Relaxed structures: Pm-3m RuAl(110) on P63/mmc Nb2GaC(0001)

4 cells of RuAl(110) on 6 of Nb2GaC(0001), with [001] along [11-20]; the film is strained by +5.0% and −3.6% in the plane and −0.5% along its normal. The learned potential PET-MAD placed the film on the substrate, for up to three pairs of terminations. DFT then relaxed up to 6 Å on each side of the interface, with the rest of the substrate held and the rest of the film rigid, and the same atoms of each slab alone.

The interface (24 Al, 12 C, 12 Ga, 24 Nb and 24 Ru atoms), relaxed in r2SCAN+rVV10:
96
Lattice="3.1261 0 0 0 16.244 0 0 0 38.4" pbc="T T F"
Ga 0.003 1.801 7.149
Ga 1.566 4.508 7.149
Ga 0.003 7.216 7.149
Ga 1.566 9.923 7.149
Ga 0.003 12.63 7.149
Ga 1.566 15.338 7.149
Nb 1.561 0.902 9.251
Nb 3.124 3.61 9.251
Nb 1.561 6.317 9.251
Nb 3.124 9.024 9.251
Nb 1.561 11.732 9.251
Nb 3.124 14.439 9.251
C 3.123 0 10.476
C 1.56 2.707 10.476
C 3.123 5.414 10.476
C 1.56 8.122 10.476
C 3.123 10.829 10.476
C 1.56 13.536 10.476
Nb 3.124 1.805 11.701
Nb 1.56 4.512 11.701
Nb 3.124 7.219 11.701
Nb 1.56 9.927 11.701
Nb 3.124 12.634 11.701
Nb 1.56 15.341 11.701
Ga 1.563 0.902 13.863
Ga 0 3.61 13.863
Ga 1.563 6.317 13.863
Ga 0 9.024 13.863
Ga 1.563 11.732 13.863
Ga 0 14.439 13.863
Nb 1.489 4.521 16.006
Nb 3.078 7.24 16.036
Nb 0.073 12.642 16.007
Nb 1.611 15.362 16.036
Nb 3.099 1.808 16.051
Nb 1.59 9.93 16.05
C 3.025 5.429 17.216
C 1.664 13.551 17.217
C 0.038 0.005 17.294
C 1.502 2.734 17.275
C 1.524 8.127 17.294
C 0.06 10.856 17.275
Nb 1.603 0.932 18.506
Nb 3.03 3.653 18.48
Nb 1.427 6.305 18.49
Nb 3.086 9.054 18.506
Nb 1.659 11.774 18.48
Nb 0.136 14.427 18.49
Ru 2.448 2.209 20.663
Ru 2.667 6.274 20.716
Ru 2.245 10.331 20.663
Ru 2.025 14.396 20.717
Al 1.02 4.276 20.936
Al 0.546 12.398 20.938
Al 0.616 0.143 20.987
Al 0.95 8.265 20.986
Al 0.813 2.212 22.901
Ru 2.444 4.239 22.947
Al 0.754 10.334 22.901
Ru 2.248 12.361 22.948
Ru 2.28 0.167 22.974
Al 0.892 6.261 22.956
Ru 2.413 8.289 22.973
Al 0.674 14.383 22.957
Ru 2.355 2.21 25.023
Al 0.821 4.237 25.047
Ru 2.389 6.268 25.047
Ru 2.338 10.332 25.023
Al 0.746 12.359 25.047
Ru 2.304 14.39 25.048
Al 0.758 0.18 25.058
Al 0.809 8.302 25.058
Ru 2.346 0.179 27.137
Al 0.783 2.21 27.127
Ru 2.346 4.24 27.137
Al 0.783 6.271 27.127
Ru 2.346 8.301 27.137
Al 0.783 10.332 27.127
Ru 2.346 12.362 27.137
Al 0.783 14.393 27.127
Al 0.784 0.178 29.241
Ru 2.347 2.207 29.192
Al 0.784 4.239 29.241
Ru 2.347 6.268 29.192
Al 0.784 8.3 29.241
Ru 2.347 10.329 29.192
Al 0.784 12.361 29.241
Ru 2.347 14.39 29.192
Al 0.785 2.21 31.24
Al 0.785 6.271 31.24
Al 0.785 10.332 31.24
Al 0.785 14.393 31.24
Ru 2.348 0.179 31.297
Ru 2.348 4.24 31.297
Ru 2.348 8.301 31.297
Ru 2.348 12.362 31.297

The strained slab of Pm-3m RuAl(110) alone (24 Al and 24 Ru atoms), relaxed in r2SCAN+rVV10:
48
Lattice="3.1261 0 0 0 16.244 0 0 0 24" pbc="T T F"
Al 0.784 0.207 6.82
Ru 2.347 2.238 6.783
Al 0.784 4.269 6.82
Ru 2.347 6.299 6.783
Al 0.784 8.33 6.82
Ru 2.347 10.36 6.783
Al 0.784 12.39 6.82
Ru 2.347 14.421 6.783
Al 0.784 2.237 8.828
Al 0.784 6.298 8.828
Al 0.784 10.359 8.827
Al 0.784 14.42 8.828
Ru 2.347 0.207 8.905
Ru 2.347 4.268 8.905
Ru 2.347 8.329 8.905
Ru 2.347 12.39 8.905
Ru 2.346 2.239 10.933
Ru 2.346 6.3 10.933
Ru 2.346 10.361 10.933
Ru 2.346 14.422 10.934
Al 0.783 0.208 10.969
Al 0.783 4.269 10.969
Al 0.783 8.33 10.969
Al 0.783 12.391 10.97
Ru 2.346 0.209 13.047
Al 0.783 2.24 13.037
Ru 2.346 4.27 13.047
Al 0.783 6.301 13.037
Ru 2.346 8.331 13.047
Al 0.783 10.362 13.037
Ru 2.346 12.392 13.047
Al 0.783 14.423 13.037
Ru 2.346 2.237 15.103
Ru 2.346 6.298 15.103
Ru 2.346 10.359 15.103
Ru 2.346 14.42 15.103
Al 0.783 0.207 15.152
Al 0.783 4.268 15.152
Al 0.783 8.329 15.152
Al 0.783 12.39 15.152
Ru 2.347 0.209 17.208
Al 0.785 2.24 17.15
Ru 2.347 4.27 17.208
Al 0.785 6.301 17.15
Ru 2.347 8.331 17.208
Al 0.785 10.362 17.15
Ru 2.347 12.392 17.208
Al 0.785 14.422 17.15
